Relaxed structures from a DFT study of a Ga dangling bond (backed by three N) near the interface of Al2O3 on Al0.25Ga0.75N(0001)

They can include metastable forms and reference structures, such as a clean host or a free molecule. Learned potentials proposed many of the starting structures, and made any amorphous part.

A reaction's end (Al71FGa56H5N75O79), relaxed in r2SCAN:
287
Lattice="11.4785 0 0 -0.4415 11.47 0 -0.3357 -0.4538 23.5157" pbc="T T T"
N 3.491 0.888 0.021
N 5.576 3.179 0.044
N 2.527 4.002 0.123
N 10.945 4.796 0.114
N 7.841 5.496 0.07
N 0.799 10.093 0.065
N 0.353 1.685 0.198
N 8.721 2.399 0.15
N 4.708 6.291 0.208
N 6.919 8.594 0.188
N 6.534 0.166 0.318
N 1.732 7.083 0.279
N 10.037 7.845 0.328
N 3.946 9.329 0.26
N 9.111 10.923 0.332
Al 5.173 1.461 0.729
Ga 2.179 2.182 0.722
Ga 10.471 3.009 0.748
Ga 7.347 3.721 0.685
Ga 4.32 4.465 0.767
Ga 1.216 5.256 0.802
Ga 9.568 6.001 0.809
Ga 6.537 6.764 0.781
Al 3.483 7.574 0.846
Ga 2.563 10.626 0.759
Ga 10.953 11.342 0.806
Al 8.281 0.722 0.88
Ga 0.351 8.355 0.852
Ga 8.665 9.094 0.9
Al 5.663 9.839 0.861
N 5.167 1.398 2.675
N 2.147 2.175 2.699
N 10.51 2.976 2.705
N 7.394 3.732 2.689
N 4.309 4.497 2.728
N 6.517 6.806 2.738
N 3.392 7.565 2.734
N 5.657 9.9 2.749
N 2.546 10.675 2.723
N 8.235 0.69 2.761
N 1.234 5.311 2.757
N 9.608 6.021 2.764
N 0.389 8.314 2.794
N 8.721 9.099 2.818
N 10.943 11.378 2.751
Al 6.498 0.192 3.341
Al 3.438 0.939 3.333
Ga 5.633 3.201 3.316
Ga 2.542 3.983 3.34
Ga 3.864 9.37 3.344
Ga 0.361 1.705 3.351
Ga 8.73 2.482 3.353
Ga 10.945 4.754 3.376
Ga 7.828 5.51 3.354
Ga 4.747 6.29 3.35
Al 1.677 7.051 3.373
Ga 10.064 7.814 3.38
Ga 6.948 8.587 3.403
Ga 0.803 10.123 3.396
Ga 9.159 10.9 3.393
N 6.519 0.191 5.246
N 3.401 0.908 5.251
N 0.309 1.731 5.313
N 8.78 2.487 5.317
N 5.639 3.227 5.275
N 2.539 3.987 5.296
N 10.925 4.717 5.337
N 7.809 5.559 5.309
N 4.791 6.326 5.309
N 1.662 7.046 5.271
N 10.032 7.852 5.333
N 3.836 9.397 5.296
N 0.822 10.138 5.345
N 6.989 8.575 5.356
N 9.168 10.852 5.351
Ga 8.283 0.694 5.929
Ga 5.169 1.445 5.896
Ga 2.095 2.202 5.942
Al 10.504 2.971 5.942
Ga 7.408 3.75 5.907
Ga 4.315 4.519 5.887
Ga 1.22 5.266 5.947
Ga 9.605 6.039 5.916
Al 6.527 6.819 5.903
Ga 3.425 7.592 5.913
Ga 0.345 8.336 5.934
Al 8.733 9.099 5.931
Ga 5.629 9.876 5.907
Al 2.55 10.644 5.921
Ga 11.386 -0.07 5.962
N 5.153 1.467 7.848
N 4.267 4.512 7.83
N 6.532 6.829 7.79
N 8.756 9.119 7.833
N 2.572 10.624 7.821
N -0.06 -0.038 7.928
N 8.283 0.729 7.907
N 2.054 2.241 7.921
N 10.501 2.923 7.854
N 7.432 3.727 7.858
N 1.251 5.241 7.922
N 9.621 6.033 7.859
N 3.431 7.638 7.867
N 0.351 8.328 7.882
N 5.583 9.885 7.857
Al 8.747 2.497 8.441
Ga 5.627 3.256 8.44
Ga 4.758 6.316 8.41
Ga 6.964 8.633 8.439
Ga 6.478 0.203 8.475
Ga 3.391 0.939 8.514
Al 0.328 1.707 8.545
Al 2.569 3.984 8.475
Ga 10.909 4.739 8.504
Ga 7.841 5.549 8.457
Ga 1.68 7.065 8.51
Ga 10.063 7.811 8.51
Al 3.855 9.391 8.471
Ga 0.818 10.105 8.527
Ga 9.199 10.897 8.503
N 8.766 2.53 10.331
N 4.772 6.299 10.329
N 5.601 3.295 10.376
N 2.645 3.994 10.382
N 7.821 5.577 10.395
N 6.947 8.72 10.373
N 3.864 9.431 10.369
N 6.443 0.217 10.451
N 3.367 0.909 10.484
N 0.296 1.697 10.497
N 10.875 4.716 10.473
N 1.697 7.043 10.486
N 10.07 7.793 10.457
N 0.87 10.055 10.484
N 9.202 10.925 10.495
Ga 8.248 0.748 10.851
Ga 7.387 3.783 10.945
Ga 1.233 5.213 10.897
Ga 5.115 1.546 11.046
Al 4.366 4.584 10.979
Ga 6.509 6.883 10.956
Ga 3.499 7.614 10.977
Ga 8.748 9.121 11.023
Al 5.602 9.914 10.989
Ga 2.08 2.249 11.076
Al 10.451 2.956 11.063
Al 2.567 10.617 11.121
Ga -0.019 -0.176 11.18
Ga 9.546 6.032 11.168
Ga 0.35 8.274 11.162
F 7.934 1.237 12.622
O 4.668 4.79 12.737
O 1.151 4.977 12.72
O 6.624 7.347 12.722
O 5.389 9.905 12.733
O 7.287 3.634 12.784
O 3.884 7.508 12.779
O 9.086 8.984 12.842
O 4.73 2.059 12.855
O 10.36 2.976 12.871
O 2.649 10.801 12.917
O 1.854 2.424 12.988
O 9.036 6.136 12.993
O -0.104 10.626 12.956
O 0.241 7.854 13.054
H 10.314 0.282 13.153
H 9.579 0.393 13.173
Al 5.663 3.453 13.624
Al 8.182 7.653 13.565
Al 8.63 2.78 13.74
Al 0.464 3.557 13.68
Al 5.352 8.281 13.7
Al 3.967 6.057 13.801
Al 0.826 6.351 13.79
Al 4.216 10.717 13.827
Al 3.306 2.187 13.994
Al 10.61 9.166 13.981
Al 1.174 11.15 14.208
O -0.366 5.311 14.595
O 2.395 6.182 14.657
O 5.522 0.401 14.837
O 4.131 3.568 14.844
Al 9.329 5.668 14.769
O 6.985 8.546 14.762
O 8.683 1.334 14.874
O 5.111 6.764 14.91
O 4.27 9.295 14.867
O 3.065 0.725 15.024
O 0.427 0.783 15.048
O 9.006 3.929 15.017
O 9.632 7.581 14.989
O 6.669 2.898 15.054
O 0.773 9.643 15.144
O 9.486 10.173 15.157
Al 10.161 0.433 15.327
O 0.862 3.331 15.407
Al 7.015 1.081 15.483
O 7.53 5.838 15.512
Al 8.004 9.528 15.875
Al 6.521 7.214 16.013
Al 7.512 4.116 16.157
Al -0.116 4.72 16.336
Al 4.486 0.754 16.365
Al 2.35 6.351 16.429
O 7.211 10.955 16.452
Al 0.582 1.902 16.563
Al 4.346 3.873 16.585
Al 4.043 9.025 16.558
O 2.526 8.097 16.746
O 9.748 5.663 16.818
Al 1.003 9.109 16.795
O 10.391 1.193 16.881
O 0.73 6.136 16.87
Al 9.668 7.449 16.905
O 8.001 8.133 16.985
O 6.128 1.337 17.067
O 3.807 2.28 17.132
O 5.935 4.417 17.216
O 5.319 7.937 17.222
O 3.265 5.12 17.297
O 10.82 8.763 17.309
O 3.942 10.654 17.304
O -0.204 3.391 17.555
O 8.492 3.675 17.655
Al 7.143 0.282 17.957
O 1.539 1.318 18.016
Al 9.619 2.36 17.95
O 1.576 9.802 18.384
Al 9.079 5.224 18.549
O 8.479 1.097 18.657
Al 3.257 2.227 18.811
O 9.731 7.103 18.863
Al 5.07 7.572 18.944
Al 5.891 4.535 19.037
Al 10.276 9.193 18.98
Al 1.522 -0.092 19.122
O 5.89 10.697 19.115
O 2.101 3.589 19.218
Al 2.926 5.216 19.246
O 8.679 10.007 19.204
Al 4.077 10.559 19.225
O -0.629 10.906 19.206
Al 0.273 3.352 19.342
O 4.652 5.909 19.305
O 3.744 8.718 19.275
O 1.683 6.554 19.359
O 3.408 0.523 19.488
O 10.55 2.056 19.5
O 4.786 3.187 19.528
O 10.641 4.83 19.502
Al 1.946 8.355 19.537
Al 9.846 0.381 19.56
O 7.527 5.108 19.568
Al -0.184 6.563 19.695
Al 7.106 9.592 19.724
O 6.496 7.999 19.809
O 0.118 8.418 19.963
O 1.585 -0.348 21.033
O 6.704 1.983 21.222
O 0.541 3.517 21.227
O 3.038 5.038 21.178
O 3.98 10.522 21.204
O 9.284 0.517 21.29
O 3.402 2.204 21.435
Al 5.219 2.849 21.41
O 5.788 4.671 21.429
O 2.044 8.578 21.356
O 8.924 3.76 21.474
Al 7.583 5.039 21.508
O 10.813 6.28 21.462
O 7.231 9.666 21.497
Al 3.186 0.375 21.553
O 8.014 6.834 21.605
O 4.819 7.551 21.603
O 10.014 9.19 21.625
Al 0.467 9.512 21.63
Al 10.584 4.457 21.709
Al 8.326 2.028 21.765
Al 2.233 3.553 21.755
Al 6.62 7.984 21.756
Al 4.464 5.806 21.854
Al 3.667 8.914 21.91
Al 9.624 7.452 22.015
Al 8.74 10.388 22.028
H 0.012 1.209 22.692
H 6.225 -0.305 22.807
H 1.361 6.653 22.773

A reaction's end (Al71FGa56H5N75O79), relaxed in r2SCAN:
287
Lattice="11.4785 0 0 -0.4415 11.47 0 -0.3357 -0.4538 23.5157" pbc="T T T"
N 3.49 0.888 0.017
N 5.575 3.18 0.041
N 2.527 4.002 0.123
N 10.946 4.798 0.113
N 7.841 5.498 0.069
N 0.799 10.094 0.062
N 0.354 1.686 0.197
N 8.721 2.4 0.152
N 4.709 6.293 0.206
N 6.918 8.595 0.187
N 6.534 0.167 0.316
N 1.733 7.085 0.277
N 10.038 7.847 0.326
N 3.945 9.331 0.256
N 9.11 10.924 0.332
Al 5.172 1.461 0.728
Ga 2.18 2.182 0.724
Ga 10.473 3.01 0.748
Ga 7.347 3.723 0.688
Ga 4.32 4.467 0.768
Ga 1.218 5.258 0.802
Ga 9.568 6.004 0.809
Ga 6.537 6.766 0.782
Al 3.484 7.576 0.847
Ga 2.563 10.627 0.761
Ga 10.954 11.343 0.806
Al 8.28 0.723 0.882
Ga 0.352 8.356 0.851
Ga 8.664 9.094 0.901
Al 5.662 9.84 0.86
N 5.169 1.398 2.672
N 2.152 2.174 2.699
N 10.513 2.976 2.703
N 7.394 3.733 2.688
N 4.313 4.496 2.727
N 6.519 6.807 2.736
N 3.395 7.567 2.734
N 5.658 9.9 2.747
N 2.55 10.675 2.723
N 10.945 11.378 2.749
N 8.237 0.689 2.761
N 1.238 5.311 2.755
N 9.609 6.021 2.762
N 0.391 8.314 2.792
N 8.721 9.098 2.818
Al 6.5 0.191 3.342
Al 3.442 0.939 3.337
Ga 5.634 3.198 3.318
Ga 2.545 3.982 3.341
Ga 3.868 9.372 3.35
Ga 0.364 1.704 3.351
Ga 8.733 2.482 3.352
Ga 10.948 4.755 3.375
Ga 7.829 5.511 3.354
Ga 4.75 6.29 3.351
Al 1.68 7.052 3.373
Ga 10.066 7.815 3.382
Ga 6.948 8.588 3.407
Ga 0.806 10.122 3.396
Ga 9.161 10.899 3.393
N 6.523 0.189 5.244
N 3.409 0.906 5.256
N 0.317 1.73 5.309
N 8.785 2.487 5.313
N 5.642 3.22 5.277
N 2.544 3.986 5.294
N 10.93 4.719 5.333
N 7.811 5.56 5.306
N 4.796 6.324 5.309
N 1.665 7.047 5.271
N 10.035 7.851 5.333
N 3.842 9.399 5.303
N 0.827 10.138 5.343
N 9.172 10.85 5.347
N 6.989 8.576 5.359
Ga 8.286 0.691 5.927
Ga 5.179 1.437 5.909
Ga 2.101 2.2 5.944
Al 10.512 2.971 5.936
Ga 7.412 3.749 5.903
Ga 4.32 4.516 5.887
Ga 1.225 5.266 5.946
Ga 9.607 6.037 5.915
Al 6.53 6.819 5.908
Ga 3.43 7.591 5.913
Ga 0.348 8.338 5.936
Al 8.735 9.098 5.933
Ga 5.635 9.882 5.923
Al 2.552 10.643 5.926
Ga 11.39 -0.072 5.961
N 10.516 2.924 7.841
N 7.434 3.724 7.849
N 4.274 4.507 7.829
N 6.536 6.827 7.796
N 8.757 9.114 7.83
N 2.569 10.621 7.826
N -0.055 -0.038 7.923
N 8.293 0.726 7.892
N 5.171 1.453 7.866
N 2.067 2.238 7.923
N 1.261 5.24 7.92
N 9.623 6.027 7.857
N 3.438 7.637 7.863
N 0.353 8.331 7.884
N 5.592 9.897 7.877
Al 8.759 2.489 8.424
Ga 5.634 3.25 8.437
Ga 4.761 6.313 8.41
Ga 6.967 8.633 8.448
Ga 6.516 0.21 8.525
Ga 3.402 0.932 8.518
Al 0.337 1.703 8.538
Al 2.578 3.982 8.476
Ga 10.917 4.738 8.498
Ga 7.844 5.541 8.459
Ga 1.685 7.068 8.503
Ga 10.063 7.807 8.505
Al 3.858 9.391 8.47
Ga 0.812 10.108 8.541
Ga 9.2 10.897 8.506
N 8.796 2.549 10.283
N 4.77 6.292 10.329
N 5.611 3.283 10.374
N 2.66 3.991 10.386
N 7.818 5.561 10.407
N 10.066 7.777 10.448
N 6.943 8.714 10.384
N 3.854 9.427 10.359
N 6.503 0.231 10.524
N 3.38 0.9 10.492
N 0.309 1.697 10.49
N 10.895 4.725 10.469
N 1.699 7.048 10.474
N 0.852 10.061 10.509
N 9.214 10.903 10.466
Ga 7.41 3.745 10.911
Ga 1.249 5.221 10.888
Ga 8.331 0.768 11.006
Ga 5.132 1.533 11.047
Al 10.474 2.963 11.029
Al 4.388 4.575 10.98
Ga 6.505 6.877 10.951
Ga 3.498 7.608 10.982
Ga 8.749 9.12 11.018
Al 5.597 9.913 11.006
Ga 2.091 2.244 11.069
Ga 0.343 8.267 11.145
Al 2.557 10.608 11.123
Ga -0.053 -0.167 11.197
Ga 9.547 6.024 11.167
H 8.731 1.22 12.442
O 7.336 3.382 12.749
O 4.742 4.749 12.739
O 1.2 5.011 12.721
O 6.59 7.322 12.723
O 5.201 9.813 12.706
O 3.838 7.42 12.789
O 9.113 8.889 12.819
O 4.742 2.022 12.867
O 10.447 3.023 12.854
O 2.568 10.794 12.926
O 1.879 2.438 12.991
O 9.003 6.077 13.001
O -0.261 10.732 13.003
O 0.254 7.878 13.051
F 7.351 10.818 13.348
Al 5.699 3.391 13.624
Al 8.152 7.614 13.556
H 8.308 0.1 13.671
Al 8.794 2.815 13.684
Al 0.532 3.593 13.674
Al 5.288 8.239 13.699
Al 3.965 5.977 13.818
Al 0.847 6.379 13.791
Al 4.144 10.688 13.847
Al 3.32 2.172 13.997
Al 10.578 9.168 13.952
Al 1.134 11.159 14.195
O 8.696 1.233 14.619
O -0.352 5.332 14.591
O 2.393 6.155 14.688
O 5.505 0.372 14.837
O 4.136 3.568 14.842
Al 9.336 5.664 14.784
O 6.949 8.508 14.759
O 5.091 6.724 14.922
O 4.226 9.265 14.888
O 3.067 0.71 15.021
O 9.024 3.901 15.027
O 9.61 7.569 14.986
O 0.438 0.795 15.083
O 6.67 2.875 15.092
O 0.752 9.648 15.129
O 9.476 10.168 15.136
Al 10.192 0.411 15.312
O 0.871 3.349 15.41
Al 6.998 1.068 15.462
O 7.525 5.815 15.509
Al 7.973 9.525 15.826
Al 6.502 7.194 16.009
Al 7.503 4.108 16.169
Al -0.113 4.731 16.336
Al 4.476 0.743 16.369
Al 2.342 6.345 16.45
O 7.257 11.003 16.415
Al 0.561 1.931 16.565
Al 4.344 3.87 16.589
Al 4.023 9.011 16.58
O 10.308 1.275 16.805
O 9.741 5.668 16.806
O 2.502 8.091 16.761
Al 0.988 9.116 16.782
O 0.724 6.133 16.903
Al 9.647 7.458 16.894
O 7.984 8.152 16.973
O 6.125 1.32 17.061
O 3.806 2.275 17.135
O 5.93 4.416 17.225
O 5.306 7.92 17.226
O 3.263 5.112 17.31
O 10.805 8.769 17.298
O 3.937 10.648 17.309
O -0.208 3.401 17.557
O 8.482 3.69 17.663
Al 7.154 0.278 17.947
O 1.509 1.321 18.004
Al 9.604 2.381 17.968
O 1.564 9.808 18.372
Al 9.074 5.242 18.552
O 8.477 1.102 18.661
Al 3.27 2.235 18.822
O 9.72 7.101 18.853
Al 5.889 4.538 19.048
Al 5.065 7.57 18.951
Al 10.271 9.201 18.968
Al 1.515 -0.085 19.11
O 5.893 10.691 19.097
O 2.102 3.586 19.222
O 8.674 10.012 19.203
Al 4.076 10.563 19.224
O -0.639 10.917 19.183
Al 0.274 3.356 19.343
Al 2.922 5.216 19.254
O 4.648 5.909 19.315
O 3.739 8.721 19.266
O 1.684 6.556 19.367
O 3.398 0.526 19.477
O 10.55 2.056 19.493
O 4.789 3.185 19.532
O 10.636 4.832 19.499
Al 1.939 8.36 19.526
Al 9.839 0.383 19.569
O 7.525 5.116 19.572
Al -0.187 6.566 19.687
Al 7.104 9.59 19.724
O 6.494 7.998 19.81
O 0.11 8.421 19.949
O 1.575 -0.343 21.023
O 6.704 1.982 21.222
O 0.538 3.519 21.225
O 3.036 5.036 21.181
O 3.976 10.525 21.195
O 9.284 0.52 21.294
O 2.039 8.586 21.347
O 3.398 2.202 21.431
Al 5.221 2.848 21.422
O 5.788 4.671 21.428
O 8.923 3.761 21.473
Al 7.583 5.043 21.513
O 10.811 6.284 21.455
O 7.228 9.669 21.495
Al 3.177 0.375 21.552
O 8.013 6.838 21.605
O 4.814 7.554 21.599
O 10.014 9.194 21.621
Al 0.464 9.517 21.629
Al 10.583 4.462 21.71
Al 8.324 2.032 21.771
Al 2.231 3.552 21.757
Al 6.617 7.986 21.758
Al 4.463 5.808 21.854
Al 3.661 8.917 21.907
Al 9.624 7.455 22.015
Al 8.738 10.389 22.03
H 0.014 1.21 22.691
H 6.227 -0.304 22.805
H 1.363 6.654 22.771

A reaction's end (Al71FGa56H5N75O79), relaxed in r2SCAN:
287
Lattice="11.4785 0 0 -0.4415 11.47 0 -0.3357 -0.4538 23.5157" pbc="T T T"
N 3.491 0.889 0.021
N 5.577 3.18 0.046
N 2.527 4.002 0.125
N 10.946 4.798 0.113
N 7.841 5.497 0.069
N 0.799 10.095 0.064
N 0.354 1.686 0.199
N 8.72 2.399 0.151
N 4.709 6.292 0.204
N 6.918 8.594 0.189
N 6.534 0.166 0.318
N 1.732 7.084 0.277
N 10.038 7.846 0.325
N 3.944 9.33 0.258
N 9.111 10.923 0.333
Al 5.173 1.462 0.729
Ga 2.18 2.182 0.723
Ga 10.471 3.01 0.746
Ga 7.347 3.721 0.686
Ga 4.321 4.466 0.766
Ga 1.217 5.257 0.801
Ga 9.568 6.002 0.807
Ga 6.536 6.764 0.78
Al 3.484 7.575 0.845
Ga 0.352 8.356 0.849
Ga 2.563 10.627 0.76
Ga 10.954 11.342 0.806
Al 8.281 0.722 0.881
Ga 8.664 9.093 0.9
Al 5.662 9.839 0.86
N 5.168 1.397 2.676
N 2.15 2.174 2.7
N 10.511 2.975 2.704
N 7.394 3.731 2.69
N 4.311 4.496 2.728
N 6.517 6.805 2.736
N 3.393 7.565 2.734
N 5.656 9.899 2.749
N 2.548 10.675 2.724
N 8.235 0.689 2.762
N 1.236 5.311 2.756
N 9.608 6.02 2.762
N 0.39 8.313 2.792
N 8.72 9.097 2.818
N 10.944 11.377 2.751
Al 6.498 0.19 3.342
Al 3.44 0.938 3.336
Ga 0.363 1.704 3.348
Ga 5.633 3.199 3.316
Ga 2.543 3.982 3.34
Ga 3.865 9.37 3.347
Ga 8.731 2.481 3.352
Ga 10.947 4.754 3.373
Ga 7.828 5.51 3.352
Ga 4.748 6.289 3.35
Al 1.678 7.051 3.372
Ga 10.066 7.812 3.379
Ga 6.946 8.585 3.404
Ga 0.805 10.121 3.394
Ga 9.159 10.898 3.391
N 6.52 0.188 5.247
N 3.405 0.905 5.256
N 0.314 1.73 5.308
N 8.782 2.485 5.317
N 5.639 3.22 5.277
N 2.541 3.985 5.295
N 10.927 4.718 5.333
N 7.808 5.558 5.306
N 4.793 6.323 5.31
N 1.663 7.046 5.271
N 10.033 7.848 5.331
N 3.838 9.397 5.302
N 0.825 10.136 5.342
N 9.169 10.849 5.35
N 6.984 8.573 5.358
Ga 8.283 0.69 5.926
Ga 5.173 1.439 5.904
Ga 2.098 2.2 5.943
Al 10.51 2.971 5.934
Ga 7.408 3.749 5.901
Ga 4.316 4.516 5.887
Ga 1.222 5.265 5.944
Ga 9.604 6.035 5.915
Al 6.527 6.816 5.907
Ga 3.427 7.59 5.912
Ga 0.345 8.336 5.934
Al 8.731 9.092 5.925
Ga 5.63 9.877 5.917
Al 2.549 10.641 5.926
Ga -0.088 -0.072 5.954
N 10.513 2.924 7.841
N 7.43 3.724 7.849
N 4.271 4.506 7.83
N 6.532 6.823 7.796
N 8.751 9.104 7.823
N 2.567 10.62 7.828
N -0.055 -0.038 7.915
N 8.287 0.724 7.904
N 5.162 1.455 7.862
N 2.061 2.238 7.924
N 1.258 5.241 7.919
N 9.618 6.023 7.859
N 3.433 7.636 7.864
N 0.348 8.33 7.883
N 5.583 9.89 7.874
Al 8.758 2.499 8.416
Ga 5.63 3.25 8.439
Ga 4.756 6.312 8.411
Ga 6.961 8.627 8.446
Ga 6.493 0.202 8.501
Ga 3.393 0.933 8.519
Al 0.332 1.703 8.541
Al 2.574 3.982 8.477
Ga 10.917 4.738 8.5
Ga 7.839 5.538 8.465
Ga 1.68 7.067 8.504
Ga 10.06 7.802 8.504
Al 3.85 9.387 8.475
Ga 0.809 10.107 8.54
Ga 9.209 10.88 8.478
N 8.793 2.541 10.288
N 4.765 6.293 10.329
N 5.608 3.281 10.375
N 2.655 3.992 10.386
N 7.811 5.553 10.414
N 10.061 7.777 10.449
N 6.933 8.712 10.382
N 3.849 9.426 10.37
N 9.213 10.887 10.444
N 6.484 0.225 10.52
N 3.374 0.901 10.492
N 0.302 1.694 10.491
N 10.892 4.724 10.467
N 1.692 7.052 10.474
N 0.842 10.065 10.505
Ga 8.317 0.746 10.821
Ga 7.403 3.74 10.936
Ga 1.246 5.224 10.893
Al 4.385 4.575 10.981
Ga 6.498 6.872 10.963
Ga 3.49 7.602 10.988
Ga 8.741 9.107 11.011
Al 5.583 9.904 11.006
Ga 5.117 1.541 11.057
Ga 2.083 2.246 11.075
Al 10.479 2.964 11.053
Ga 0.338 8.273 11.149
Al 2.546 10.61 11.124
Ga -0.063 -0.163 11.205
Ga 9.545 6.022 11.167
F 8.9 1.168 12.536
O 4.762 4.761 12.731
O 1.228 5.038 12.725
O 6.584 7.344 12.727
O 5.251 9.866 12.732
O 7.337 3.331 12.756
O 3.843 7.429 12.792
O 9.068 8.939 12.826
O 4.729 2.028 12.875
O 10.483 3.081 12.861
O 2.562 10.789 12.92
O 1.876 2.451 12.99
O 9.005 6.111 12.987
O 0.236 7.891 13.049
O -0.26 10.723 12.996
H 6.982 10.67 13.45
H 7.67 10.931 13.534
Al 5.702 3.395 13.623
Al 8.146 7.63 13.569
Al 8.826 2.723 13.682
Al 0.541 3.622 13.683
Al 5.28 8.248 13.714
Al 3.965 5.972 13.827
Al 0.85 6.401 13.794
Al 4.123 10.72 13.865
Al 3.307 2.195 14.006
Al 10.559 9.184 13.961
Al 1.114 11.168 14.194
O -0.342 5.341 14.588
O 2.393 6.182 14.694
O 5.529 0.375 14.846
O 4.092 3.619 14.826
Al 9.336 5.662 14.758
O 6.944 8.53 14.768
O 8.691 1.334 14.863
O 5.089 6.737 14.924
O 4.212 9.279 14.884
O 3.083 0.704 15.004
O 8.999 3.917 14.972
O 9.612 7.582 14.977
O 0.413 0.809 15.074
O 6.597 2.905 15.118
O 0.744 9.66 15.134
O 9.456 10.176 15.144
Al 10.156 0.422 15.365
O 0.884 3.355 15.417
Al 7.017 1.088 15.49
O 7.528 5.833 15.486
Al 7.971 9.522 15.863
Al 6.503 7.195 16.014
Al 7.511 4.115 16.138
Al -0.112 4.732 16.335
Al 4.499 0.75 16.375
Al 2.339 6.352 16.458
O 7.228 10.966 16.464
Al 0.573 1.923 16.573
Al 4.358 3.887 16.574
Al 4.022 9.02 16.58
O 9.741 5.661 16.792
O 2.499 8.101 16.766
Al 0.986 9.126 16.785
O 10.382 1.192 16.907
O 0.722 6.134 16.912
Al 9.654 7.45 16.894
O 7.985 8.128 16.979
O 6.129 1.326 17.083
O 3.815 2.288 17.113
O 5.937 4.45 17.221
O 5.304 7.929 17.227
O 3.269 5.121 17.311
O 10.803 8.772 17.297
O 3.939 10.654 17.314
O -0.212 3.394 17.551
O 8.49 3.681 17.639
Al 7.15 0.28 17.97
O 1.542 1.33 18.014
Al 9.61 2.368 17.963
O 1.564 9.813 18.377
Al 9.076 5.229 18.54
O 8.472 1.111 18.678
Al 3.256 2.233 18.795
O 9.724 7.092 18.843
Al 5.89 4.543 19.038
Al 5.065 7.575 18.951
Al 10.276 9.207 18.969
Al 1.523 -0.082 19.121
O 5.892 10.694 19.121
O 2.1 3.591 19.216
O 8.679 10.012 19.201
Al 4.079 10.566 19.232
O -0.629 10.916 19.206
Al 0.274 3.358 19.342
Al 2.927 5.215 19.252
O 4.651 5.914 19.323
O 3.739 8.725 19.272
O 1.688 6.556 19.368
O 3.408 0.531 19.485
O 10.551 2.064 19.506
O 4.783 3.192 19.523
O 10.637 4.83 19.494
Al 1.94 8.36 19.527
Al 9.847 0.389 19.566
O 7.53 5.105 19.568
Al -0.186 6.563 19.681
Al 7.11 9.59 19.726
O 6.496 7.998 19.81
O 0.11 8.418 19.947
O 1.583 -0.34 21.032
O 6.702 1.983 21.223
O 0.542 3.523 21.226
O 3.038 5.036 21.181
O 3.977 10.526 21.204
O 9.287 0.518 21.295
O 2.038 8.586 21.349
O 3.404 2.207 21.44
Al 5.218 2.851 21.407
O 5.79 4.671 21.428
O 8.925 3.759 21.475
Al 7.585 5.039 21.506
O 10.811 6.281 21.452
O 7.235 9.665 21.498
Al 3.184 0.38 21.555
O 8.014 6.835 21.605
O 4.817 7.556 21.603
O 10.018 9.192 21.624
Al 0.466 9.518 21.629
Al 10.584 4.46 21.708
Al 8.325 2.029 21.766
Al 2.233 3.553 21.758
Al 4.465 5.808 21.849
Al 6.619 7.985 21.758
Al 3.661 8.917 21.907
Al 9.625 7.453 22.012
Al 8.743 10.389 22.03
H 0.014 1.209 22.692
H 6.225 -0.304 22.807
H 1.363 6.652 22.771
